Relaxed crystal structures

La2SbS (R-3m), relaxed in r2SCAN+rVV10:
{"group": "R-3m", "cell": {"a": 4.399, "c": 21.365}, "sites": [["S", "3a", 0, 0, 0], ["Sb", "3b", 0, 0, 0.5], ["La", "6c", 0, 0, 0.2567]]}

BaThSbS (P4/nmm), relaxed in r2SCAN+rVV10:
{"group": "P4/nmm", "origin": 2, "cell": {"a": 4.492, "c": 12.654}, "sites": [["Ba", "2c", 0.25, 0.25, 0.1188], ["Sb", "2c", 0.25, 0.25, 0.3809], ["Th", "2c", 0.25, 0.25, 0.6336], ["S", "2c", 0.25, 0.25, 0.8637]]}

BaThSbS (P4/nmm), relaxed in LDA:
{"group": "P4/nmm", "origin": 2, "cell": {"a": 4.419, "c": 12.426}, "sites": [["Ba", "2c", 0.25, 0.25, 0.118], ["Sb", "2c", 0.25, 0.25, 0.3809], ["Th", "2c", 0.25, 0.25, 0.6351], ["S", "2c", 0.25, 0.25, 0.8636]]}

BaYSbS (P4/nmm), relaxed in r2SCAN+rVV10:
{"group": "P4/nmm", "origin": 2, "cell": {"a": 4.43, "c": 12.584}, "sites": [["Ba", "2c", 0.25, 0.25, 0.1221], ["Sb", "2c", 0.25, 0.25, 0.3849], ["Y", "2c", 0.25, 0.25, 0.6314], ["S", "2c", 0.25, 0.25, 0.861]]}

RaThSbS (P4/nmm), relaxed in r2SCAN+rVV10:
{"group": "P4/nmm", "origin": 2, "cell": {"a": 4.54, "c": 12.878}, "sites": [["Ra", "2c", 0.25, 0.25, 0.1206], ["Sb", "2c", 0.25, 0.25, 0.3831], ["Th", "2c", 0.25, 0.25, 0.6303], ["S", "2c", 0.25, 0.25, 0.8578]]}

BaThSbS (P4/nmm), relaxed in r2SCAN+rVV10:
{"group": "P4/nmm", "origin": 2, "cell": {"a": 4.496, "c": 25.417}, "sites": [["S", "2c", 0.25, 0.25, 0.0614], ["Ba", "2c", 0.25, 0.25, 0.185], ["Sb", "2c", 0.25, 0.25, 0.3151], ["Th", "2c", 0.25, 0.25, 0.4404], ["Sb", "2c", 0.25, 0.25, 0.5654], ["Th", "2c", 0.25, 0.25, 0.6907], ["S", "2c", 0.25, 0.25, 0.8056], ["Ba", "2c", 0.25, 0.25, 0.937]]}

BaTh2Sb2S (P4/nmm), relaxed in r2SCAN+rVV10:
{"group": "P4/nmm", "origin": 2, "cell": {"a": 4.492, "c": 18.988}, "sites": [["Ba", "2c", 0.25, 0.25, 0.0783], ["Sb", "2c", 0.25, 0.25, 0.2524], ["Th", "2c", 0.25, 0.25, 0.4205], ["Sb", "2c", 0.25, 0.25, 0.5877], ["Th", "2c", 0.25, 0.25, 0.7554], ["S", "2c", 0.25, 0.25, 0.9082]]}

Ba2Th2ScSb3S2 (I4/mmm), relaxed in r2SCAN+rVV10:
{"group": "I4/mmm", "cell": {"a": 4.449, "c": 31.105}, "sites": [["Sc", "2a", 0, 0, 0], ["Sb", "2b", 0, 0, 0.5], ["Sb", "4e", 0, 0, 0.0942], ["Ba", "4e", 0, 0, 0.2015], ["S", "4e", 0, 0, 0.3055], ["Th", "4e", 0, 0, 0.3995]]}

BaScSbS (P4/nmm), relaxed in r2SCAN+rVV10:
{"group": "P4/nmm", "origin": 2, "cell": {"a": 4.33, "c": 12.22}, "sites": [["Ba", "2c", 0.25, 0.25, 0.1261], ["Sb", "2c", 0.25, 0.25, 0.3932], ["Sc", "2c", 0.25, 0.25, 0.6315], ["S", "2c", 0.25, 0.25, 0.8531]]}

SrThSbS (P4/nmm), relaxed in r2SCAN+rVV10:
{"group": "P4/nmm", "origin": 2, "cell": {"a": 4.415, "c": 12.297}, "sites": [["Sr", "2c", 0.25, 0.25, 0.1163], ["Sb", "2c", 0.25, 0.25, 0.3745], ["Th", "2c", 0.25, 0.25, 0.6342], ["S", "2c", 0.25, 0.25, 0.8745]]}

Ba2La2ThSb3S2 (I4/mmm), relaxed in r2SCAN+rVV10:
{"group": "I4/mmm", "cell": {"a": 4.549, "c": 32.153}, "sites": [["Th", "2a", 0, 0, 0], ["Sb", "2b", 0, 0, 0.5], ["Sb", "4e", 0, 0, 0.0982], ["Ba", "4e", 0, 0, 0.2028], ["S", "4e", 0, 0, 0.3027], ["La", "4e", 0, 0, 0.3967]]}

Ba2LaTh2Sb3S2 (I4/mmm), relaxed in r2SCAN+rVV10:
{"group": "I4/mmm", "cell": {"a": 4.516, "c": 31.788}, "sites": [["La", "2a", 0, 0, 0], ["Sb", "2b", 0, 0, 0.5], ["Sb", "4e", 0, 0, 0.1003], ["Ba", "4e", 0, 0, 0.2035], ["S", "4e", 0, 0, 0.3054], ["Th", "4e", 0, 0, 0.3981]]}

BaThSbS (R3m), relaxed in r2SCAN+rVV10:
{"group": "R3m", "cell": {"a": 4.423, "c": 22.574}, "sites": [["Th", "3a", 0, 0, 0], ["S", "3a", 0, 0, 0.7325], ["Ba", "3a", 0, 0, 0.4864], ["Sb", "3a", 0, 0, 0.2528]]}

BaThSbS (P4/nmm), relaxed in r2SCAN+rVV10:
{"group": "P4/nmm", "origin": 2, "cell": {"a": 4.496, "c": 38.183}, "sites": [["Ba", "2c", 0.25, 0.25, 0.0415], ["S", "2c", 0.25, 0.25, 0.125], ["Ba", "2c", 0.25, 0.25, 0.2069], ["Sb", "2c", 0.25, 0.25, 0.2935], ["Th", "2c", 0.25, 0.25, 0.3767], ["Sb", "2c", 0.25, 0.25, 0.4596], ["Th", "2c", 0.25, 0.25, 0.5428], ["Sb", "2c", 0.25, 0.25, 0.6264], ["Th", "2c", 0.25, 0.25, 0.7102], ["S", "2c", 0.25, 0.25, 0.7866], ["Ba", "2c", 0.25, 0.25, 0.8749], ["S", "2c", 0.25, 0.25, 0.9577]]}
